Relaxed structures: amorphous Sb50As20S21Te9

A learned potential made each cell by melting and quenching, and DFT then relaxed it at 0 K.

A cell of the glass, with its volume free (20 As, 21 S, 50 Sb and 9 Te atoms), relaxed in r2SCAN+rVV10:
100
Lattice="14.3872 0 0 0 14.3872 0 0 0 14.3872" pbc="T T T"
Sb 8.929 1.866 0.054
As 5.168 11.443 0.243
As 8.18 6.188 0.397
Sb 13.735 1.262 0.627
S 10.455 11.096 0.703
Sb 5.521 6.103 0.828
Sb 3.334 9.561 0.877
As 6.965 9.879 0.933
S 5.083 1.263 1.23
S 1.619 0.277 1.349
As 8.143 13.59 1.851
Sb 2.104 4.809 1.972
Sb 14.02 8.139 2.105
Sb 0.465 12.023 2.313
As 9.232 7.092 2.502
Sb 5.405 8.414 2.591
Sb 8.722 11.058 2.616
As 10.885 5.235 2.652
Sb 5.639 13.734 2.712
S 11.51 13.773 2.694
S 2.708 11.148 2.781
Sb 6.502 4.144 2.856
As 2.006 7.304 2.912
Sb 9.717 1.042 3.257
As 0.341 3.243 3.268
As 14.303 10.025 3.995
Sb 12.363 6.879 4.109
Sb 2.422 1.816 4.265
Te 4.068 4.247 4.334
S 12.108 10.598 4.253
S 0.361 13.465 4.448
Sb 7.538 6.293 4.491
Sb 6.376 1.11 4.887
Sb 12.331 13.321 4.957
S 6.584 11.24 5.069
As 8.592 13.997 5.186
Sb 9.532 4.284 5.315
Sb 14.152 4.945 5.265
Te 11.899 1.999 5.537
Sb 1.973 6.765 5.595
Sb 4.244 11.005 5.864
S 4.608 14.176 6.066
S 4.451 8.582 6.356
S 1.939 2.41 6.617
Sb 11.641 9.668 6.599
Sb 7.884 9.77 6.562
As 14.366 8.088 6.801
S 9.796 11.34 6.794
S 8.168 3.006 6.98
S 10.625 5.82 6.995
Sb 9.663 1.024 7.195
Sb 0.308 0.704 7.297
Sb 0.941 10.476 7.472
Sb 12.537 4.521 7.824
Sb 5.094 4.286 7.866
S 13.024 11.289 7.884
S 7.528 13.701 8.137
Te 7.04 6.256 8.385
As 4.595 11.49 8.497
Sb 5.153 14.132 8.486
Te 2.8 5.745 8.573
S 1.649 13.587 8.825
Sb 5.028 8.216 8.859
As 6.71 10.362 8.92
S 14.249 2.11 9.255
Sb 13.612 6.818 9.3
Te 10.723 8.754 9.622
Sb 2.053 9.39 9.922
Te 9.191 2.733 10.187
Sb 5.682 2.66 10.288
Sb 8.92 13.728 10.358
Sb 0.775 0.384 10.835
S 3.297 2.272 10.816
Sb 1.158 5.115 10.792
Sb 9.582 6.442 10.809
S 12.966 13.681 11.024
As 8.899 11.133 11.249
Sb 11.771 2.877 11.329
Sb 2.8 11.778 11.309
As 12.039 5.556 11.436
As 11.279 10.568 11.509
Sb 14.31 8.828 11.812
Te 6.562 14.095 11.927
S 5.974 4.37 12.046
Sb 5.366 10.65 12.094
Te 4.559 7.948 12.449
Sb 8.357 4.034 12.565
As 1.616 6.937 12.773
As 10.115 0.003 12.934
Sb 8.324 8.181 12.959
As 0.305 2.878 13.065
Sb 2.988 3.045 13.173
Te 0.911 11.098 13.404
Sb 12.593 13.306 13.437
Sb 8.433 12.418 13.585
Sb 10.964 9.033 13.753
As 11.366 2.896 14.036
Sb 3.419 0.303 14.073
Sb 14.384 5.288 14.324
Sb 11.472 5.531 14.349

A cell of the glass, with its volume free (20 As, 21 S, 50 Sb and 9 Te atoms), relaxed in r2SCAN+rVV10:
100
Lattice="14.4139 0 0 0 14.4139 0 0 0 14.4139" pbc="T T T"
Sb 12.624 4.41 0.148
S 1.657 13.308 0.186
S 6.903 4.766 0.366
S 5.82 10.263 0.401
Sb 8.796 13.239 0.378
S 6.234 1.741 0.732
Sb 11.897 8.349 0.651
S 2.223 9.749 0.691
S 10.961 6.055 0.99
Sb 7.062 7.154 0.968
Sb 4.579 14.35 0.951
Sb 0.79 0.919 1.357
Te 11.397 2.169 1.619
Sb 5.102 3.689 1.645
Sb 0.264 10.946 1.622
As 10.78 12.118 1.766
S 4.757 7.218 1.905
Sb 9.584 9.703 1.941
Sb 1.083 6.968 2.017
Sb 4.318 9.618 2.271
S 3.064 1.016 2.579
As 13.605 8.697 2.705
Sb 6.487 12.843 2.796
Sb 8.727 4.268 2.977
S 8.254 6.703 3.138
Sb 13.716 5.04 3.171
S 14.088 14.063 3.251
Te 8.186 0.417 3.805
S 6.413 3.857 3.847
Sb 1.53 12.537 3.807
Sb 2.59 7.793 4.499
Sb 6.741 9.748 4.538
Sb 3.454 5.06 4.663
Sb 11.802 6.607 4.665
Sb 5.816 1.392 4.938
Te 9.568 9.649 4.859
Te 0.973 3.692 4.989
S 5.088 13.116 5.009
Sb 12.544 10.584 5.203
S 0.66 10.779 5.309
Sb 5.671 7.333 5.716
Sb 9.177 3.828 5.85
As 11.822 4.228 5.952
As 11.7 13.851 6.06
As 12.985 8.206 6.442
Sb 6.748 11.908 6.473
As 1.429 14.157 6.502
Sb 8.413 6.467 6.692
As 1.234 7.172 6.731
Sb 13.631 1.192 6.793
Sb 3.183 10.739 6.968
S 9.988 0.496 7.062
Sb 3.005 1.769 7.226
Sb 3.062 5.294 7.512
As 12.36 11.993 7.55
As 6.624 1.475 7.594
As 5.649 3.75 8.091
S 4.767 0.331 8.249
Sb 10.927 7.771 8.214
S 5.339 10.997 8.227
Sb 4.742 7.502 8.432
As 2.279 8.689 8.407
As 10.199 11.236 8.419
Sb 11.73 5.021 8.505
Te 1.77 12.624 8.572
As 7.381 5.333 8.932
Sb 9.107 13.663 8.991
S 14.066 5.69 9.13
As 1.695 2.596 9.488
Sb 13.574 1.756 9.622
Sb 9.12 3.393 9.748
Sb 13.962 9.89 9.654
S 10.61 0.201 10.634
Sb 12.892 7.407 10.589
As 9.261 7.177 10.708
Sb 5.256 3.596 10.788
S 2.762 5.931 10.81
Sb 11.372 10.893 10.833
Sb 13.104 13.636 10.927
Sb 7.058 8.696 11.129
Sb 3.41 1.378 11.151
Te 7.314 1.719 11.159
As 3.315 9.627 11.406
Sb 0.878 4.565 11.657
Te 6.209 12.57 11.652
Sb 1.586 13.075 12.057
S 11.674 4.178 12.244
Sb 9.294 4.856 12.217
As 10.528 8.678 12.171
Sb 0.826 10.251 12.217
S 5.886 6.985 12.407
As 8.667 12.002 12.397
Sb 3.418 7.325 12.791
As 8.495 9.685 13.221
Te 0.104 6.845 13.318
Sb 4.171 11.406 13.281
Te 2.525 2.881 13.448
As 12.783 14.31 13.516
Sb 10.341 1.046 13.645
Sb 12.385 11.704 14.077

A cell of the glass, with its volume free (20 As, 21 S, 50 Sb and 9 Te atoms), relaxed in r2SCAN+rVV10:
100
Lattice="14.3507 0 0 0 14.3507 0 0 0 14.3507" pbc="T T T"
Sb 0.301 9.462 0.244
S 2.274 0.441 0.474
Sb 8.958 2.872 0.556
S 0.295 3.559 0.921
Sb 0.467 5.988 0.893
Te 9.699 9.56 1.284
Sb 3.763 7.605 1.548
Sb 4.437 14.081 1.537
As 9.763 6.932 1.556
Te 5.879 5.781 1.802
S 5.174 2.108 1.886
Te 2.532 11.254 1.889
Sb 8.124 0.498 2.028
Sb 0.835 13.533 2.026
Sb 12.359 6.603 2.539
Sb 7.142 9.19 2.503
S 11.482 4.094 2.684
Sb 10.633 13.605 2.656
S 1.958 6.315 2.836
As 6.662 11.789 2.943
Sb 13.469 2.779 2.973
Te 12.805 9.624 2.987
Sb 3.18 2.815 3.216
S 4.493 8.646 3.971
Sb 4.443 11.086 4.102
Sb 0.963 9.166 4.153
Te 2.751 0.312 4.426
Sb 7.041 2.834 4.59
Sb 9.402 11.808 4.633
Sb 10.694 0.978 4.976
As 0.391 4.17 4.953
As 8.196 8.609 4.95
Sb 6.49 0.056 5.139
As 6.84 6.574 5.109
Sb 12.821 6.02 5.344
As 4.592 3.458 5.407
S 0.788 11.343 5.395
Sb 13.042 13.626 5.366
Sb 9.14 5.254 5.802
As 11.707 11.286 5.87
S 0.06 7.75 6.033
Sb 3.81 5.877 6.103
As 8.874 13.85 6.28
Sb 6.876 10.36 6.455
Sb 13.94 2.12 6.573
Sb 2.85 11.626 6.656
S 7.929 3.368 6.853
Sb 10.766 8.382 7.042
As 2.985 8.955 7.021
Sb 11.515 3.48 7.422
As 6.023 6.501 7.437
As 5.159 14.188 7.441
Sb 3.416 1.87 7.518
S 9.471 6.423 7.936
As 5.295 8.815 7.998
Sb 11.998 12.995 7.974
As 8.845 9.944 8.296
S 13.892 11.595 8.609
Sb 0.28 7.008 8.796
S 1.834 9.063 8.954
Sb 10.157 1.579 9.092
Te 3.084 5.575 9.095
S 2.185 0.389 9.281
Sb 5.32 3.266 9.305
S 12.809 4.556 9.26
As 12.3 8.44 9.281
Sb 0.189 2.662 9.395
Sb 9.23 12.257 9.52
Sb 6.412 0.545 9.687
Te 4.22 11.527 10.208
Sb 7.567 8.632 10.253
Sb 12.543 0.841 10.526
As 10.917 7.024 10.688
Sb 13.268 10.572 10.766
Sb 9.453 3.706 10.996
Sb 3.865 0.149 11.075
S 0.421 6.754 11.303
Sb 6.872 11.236 11.302
S 3.992 2.826 11.366
Sb 1.873 4.491 11.475
As 10.768 11.392 11.533
Sb 4.559 7.618 11.816
S 6.44 5.976 12.007
Te 0.576 12.931 12.064
Sb 9.745 8.961 12.157
Sb 11.931 3.022 12.329
As 9.322 0.26 12.47
As 7.806 2.212 12.521
S 1.837 9.358 12.558
Sb 12.549 6.419 12.733
Sb 3.105 11.416 12.913
As 3.166 5.947 13.467
S 12.497 8.774 13.509
Sb 5.38 4.441 13.641
S 5.627 13.866 13.623
Te 5.535 9.53 13.7
S 10.078 6.054 13.939
As 10.939 1.282 14.089
Sb 7.887 13.029 14.202
Sb 13.518 12.144 14.324

A cell of the glass, with its volume free (20 As, 21 S, 50 Sb and 9 Te atoms), relaxed in r2SCAN+rVV10:
100
Lattice="14.4097 0 0 0 14.4097 0 0 0 14.4097" pbc="T T T"
Sb 13.056 11.971 0.029
Sb 9.401 13.836 0.191
As 2.102 6.838 0.442
Sb 13.457 1.536 0.486
Te 5.483 5.175 0.566
Sb 5.946 8.113 0.761
Sb 13.002 5.662 0.986
Sb 4.5 13.463 1.047
As 0.492 3.729 1.082
Te 9.883 8.066 1.123
Te 6.296 11.258 1.222
As 11.074 2.413 1.419
As 2.281 10.125 1.469
Sb 9.048 5.455 1.686
Te 7.783 2.089 1.894
Sb 0.314 8.192 1.935
Sb 4.962 1.798 2.136
Sb 3.442 5.606 2.459
As 14.061 0.184 2.726
As 11.364 4.481 2.735
Sb 11.651 13.421 2.699
Sb 11.748 9.607 2.902
Sb 2.898 12.224 3.11
S 4.555 7.612 3.356
S 7.757 13.358 3.752
Sb 7.909 9.402 3.929
Sb 13.767 2.503 4.044
Sb 7.534 5.38 4.229
S 11.901 7.502 4.228
S 1.106 7.084 4.358
S 10.018 10.589 4.377
S 4.548 11.068 4.432
S 13.788 10.475 4.465
S 4.882 1.767 4.589
Sb 8.134 1.478 4.682
As 10.551 0.272 4.876
Sb 2.729 0.503 4.918
S 9.208 3.948 5.269
S 1.42 2.552 5.423
Sb 3.191 8.154 5.387
Sb 6.864 11.879 5.421
S 8.197 7.449 5.462
Sb 13.664 8.402 5.647
S 12.008 1.8 5.705
Te 0.059 13.377 6.394
S 4.14 6.171 6.468
Sb 11.358 12.457 6.743
As 4.023 13.566 6.888
Sb 2.172 11.611 7.137
As 13.905 5.185 7.449
S 8.958 12.051 7.459
Sb 9.526 9.6 7.56
As 7.225 0.832 7.712
S 1.636 8.228 8.032
Sb 5.243 2.587 8.109
Sb 13.455 1.036 8.199
S 11.767 10.284 8.205
Te 5.194 10.546 8.235
Sb 1.69 4.007 8.375
Sb 8.01 5.003 8.521
Sb 9.266 2.388 8.567
S 11.455 14.073 8.68
Sb 3.167 6.435 8.774
Sb 6.448 8.001 8.811
Sb 3.254 0.658 8.93
Sb 13.83 7.455 8.943
Sb 12.279 3.917 9.145
Sb 10.514 6.285 9.271
As 1.823 12.176 9.72
S 8.46 9.058 9.788
Sb 7.68 13.806 9.972
As 14.251 10.832 10.42
Sb 3.567 10.316 10.539
As 4.802 3.623 10.552
As 5.094 14.11 10.697
Te 0.156 0.868 10.866
Sb 0.271 3.755 10.906
As 8.458 1.696 11.052
Sb 7.066 4.897 11.256
Te 0.599 6.774 11.367
Sb 5.361 7.243 11.416
Sb 10.339 11.099 11.541
As 11.815 8.841 11.582
Sb 12.728 12.716 11.659
Sb 10.121 6.834 12.126
As 4.33 12.295 12.171
As 1.091 9.902 12.334
Sb 10.693 1.021 12.401
Sb 5.319 1.772 12.409
Sb 12.09 4.829 12.8
Sb 6.839 11.481 12.833
S 6.967 8.389 12.921
S 7.266 13.891 13.18
Sb 2.044 3.987 13.305
Te 2.658 1.271 13.423
Sb 13.324 9.194 13.742
As 10.102 3.287 13.755
S 9.871 11.437 13.968
Sb 1.489 11.962 14.072
As 3.498 8.746 14.193

A cell of the glass, with its volume free (20 As, 21 S, 50 Sb and 9 Te atoms), relaxed in r2SCAN+rVV10:
100
Lattice="14.3167 0 0 0 14.3167 0 0 0 14.3167" pbc="T T T"
Te 5.968 9.615 0.068
As 1.652 9.93 0.135
As 9.755 13.07 0.123
S 9.275 4.65 0.241
As 10.242 10.671 0.224
Sb 5.22 4.252 0.444
Sb 2.901 2.498 0.47
Sb 3.198 12.792 0.49
Sb 8.004 6.784 0.652
Sb 7.059 13.616 0.947
Sb 14.015 14.076 0.876
Sb 12.537 4.961 1.053
S 10.737 1.991 1.186
As 11.962 7.555 1.31
Sb 8.336 2.732 1.543
S 0.563 5.683 1.666
Sb 3.313 8.485 1.699
Sb 13.992 10.287 1.943
Sb 11.274 14.056 2.123
As 9.106 9.999 2.344
Te 4.328 0.279 2.352
S 4.172 5.488 2.379
As 9.795 7.598 2.45
S 0.711 12.446 2.507
Sb 5.051 10.662 2.597
Sb 1.802 3.932 2.874
Te 13.83 2.114 3.358
Sb 5.347 3.612 3.604
Sb 11.708 3.985 3.66
Sb 1.088 8.417 3.739
As 10.825 11.077 3.739
S 7.304 5.099 3.832
Sb 6.614 8.765 4.13
Te 8.356 0.102 4.249
Sb 2.167 0.907 5.016
S 12.873 5.669 5.074
Sb 3.075 9.951 5.203
As 2.439 5.672 5.348
Sb 11.461 8.868 5.259
S 4.604 7.986 5.382
As 1.236 12.701 5.432
S 13.324 13.037 5.403
S 13.794 9.435 5.661
S 4.042 4.122 5.776
Sb 9.399 12.147 5.772
Te 4.636 13.827 5.875
Sb 6.869 1.371 6.274
Sb 0.282 4.319 6.326
Sb 7.251 4.952 6.287
Sb 6.92 10.637 6.289
S 9.337 3.602 6.377
S 8.757 7.101 6.35
Sb 12.776 0.822 6.608
S 10.804 9.948 7.397
As 0.919 1.398 7.453
Sb 10.543 5.339 7.699
Sb 1.766 9.37 7.743
Sb 2.701 6.614 7.941
Sb 13.032 11.057 8.042
Sb 1.385 13.137 8.112
Sb 7.955 8.558 8.201
S 4.137 1.961 8.286
As 9.433 14.257 8.299
S 0.484 5.609 8.404
S 5.845 7.264 8.61
Sb 4.175 13.795 8.769
S 3.664 10.504 8.984
Sb 11.972 13.602 9.028
Te 11.795 3.12 9.217
Sb 7.406 3.308 9.19
Sb 7.742 12.502 9.431
Te 11.85 7.64 9.598
As 3.675 3.675 9.672
As 8.878 5.438 9.844
Sb 14.192 1.411 10.334
Sb 9.038 1.343 10.577
Sb 12.923 9.99 10.789
Te 9.87 11.09 10.78
As 0.958 8.695 10.892
Sb 6.082 6.532 10.993
As 5.696 3.838 11.149
S 3.632 7.001 11.142
S 7.067 14.208 11.061
As 2.185 2.521 11.283
Sb 2.888 10.49 11.323
Sb 1.334 13.085 11.402
Sb 10.544 4.152 11.583
Sb 12.669 6.1 11.813
Sb 11.319 13.67 12.096
Sb 3.566 0.332 12.513
As 9.173 7.652 12.723
Te 12.831 1.835 12.799
As 8.444 10.039 12.927
Sb 1.15 4.149 13.072
Sb 13.58 12.042 13.139
Sb 5.565 12.265 13.141
As 0.687 7.979 13.25
As 11.538 8.072 13.266
Sb 2.931 6.404 13.442
S 7.361 1.409 13.997

A cell of the glass, with its volume free (20 As, 21 S, 50 Sb and 9 Te atoms), relaxed in r2SCAN+rVV10:
100
Lattice="14.2378 0 0 0 14.2378 0 0 0 14.2378" pbc="T T T"
Sb 0.755 0.755 0.652
Te 1.01 3.581 0.705
As 4.774 9.066 0.699
Sb 3.425 6.728 0.849
Sb 7.141 7.686 0.928
Sb 11.909 9.504 0.946
S 14.1 8.086 1.135
As 5.767 5.371 1.327
S 3.037 0.319 1.421
Te 9.744 5.929 1.625
Sb 12.524 4.673 1.719
S 1.438 11.111 2.035
Te 9.31 11.358 2.025
As 9.252 14.005 2.137
As 13.522 11.867 2.435
S 5.907 1.333 2.609
Sb 3.804 2.658 2.689
Sb 5.478 12.107 2.913
As 13.488 6.942 3.02
As 4.703 9.57 3.152
Sb 2.633 12.812 3.347
Sb 9.066 3.036 3.393
Sb 11.155 8.323 3.485
As 5.462 4.869 3.71
As 11.136 14.064 3.744
Sb 14.082 14.154 3.795
Sb 6.985 8.463 4.134
Sb 3.398 6.699 4.224
S 2.975 1.509 4.733
Sb 13.138 3.323 4.727
Sb 1.073 8.795 4.669
Sb 12.836 10.525 4.67
Sb 6.684 2.203 4.808
As 10.815 1.939 5.055
S 1.81 4.975 5.069
Sb 9.066 5.406 5.069
Sb 10.301 11.998 5.236
As 5.82 12.446 5.563
As 7.727 13.989 5.613
Te 2.463 10.895 5.914
Sb 11.807 5.6 5.994
Sb 3.402 3.479 6.219
Sb 5.581 6.968 6.209
Sb 0.017 12.807 6.425
Sb 7.256 10.282 6.456
S 13.885 1.958 6.765
S 0.467 7.826 6.879
As 7.934 4.041 7.059
Te 11.552 13.417 7.338
Sb 3.688 13.54 7.264
S 9.222 7.733 7.488
S 5.386 9.12 7.556
S 11.729 9.94 7.624
Sb 9.845 2.308 7.749
As 1.587 2.322 7.835
S 5.126 1.159 7.92
Sb 7.421 0.159 8.283
Sb 2.382 8.439 8.534
Sb 11.767 4.264 8.591
Sb 12.361 7.777 8.613
Te 3.536 5.566 8.81
Sb 7.947 6.137 8.822
S 7.019 12.083 8.781
Sb 0.829 4.636 8.916
Sb 9.706 9.894 9.144
Sb 0.199 14.034 9.702
As 1.869 10.988 9.778
As 3.576 12.72 9.855
Sb 6.237 3.502 10.072
S 12.492 1.287 10.207
Sb 13.159 11.487 10.196
As 10.016 5.42 10.367
S 10.637 12.187 10.367
Te 0.356 7.803 10.466
S 11.102 8.569 10.675
Sb 6.619 9.003 10.76
Sb 8.98 3.008 10.881
As 5.894 1.013 11.186
S 4.041 8.483 11.233
Sb 5.812 11.935 11.165
S 1.001 3.88 11.268
As 3.576 1.862 11.409
Sb 3.181 6.309 12.021
Sb 13.542 2.323 12.195
As 5.507 4.964 12.207
Sb 1.981 14.116 12.226
Sb 1.878 10.067 12.305
Sb 7.523 6.719 12.456
S 8.375 9.896 12.511
S 11.781 3.941 12.662
Sb 10.149 11.558 12.722
S 8.774 13.582 12.862
Te 13.702 11.664 12.976
Te 3.752 11.991 13.402
Sb 13.157 5.961 13.48
As 6.404 1.196 13.595
Sb 10.592 7.366 13.563
Sb 4.45 2.994 13.723
Sb 8.47 2.919 13.813
Sb 10.361 0.736 14.101
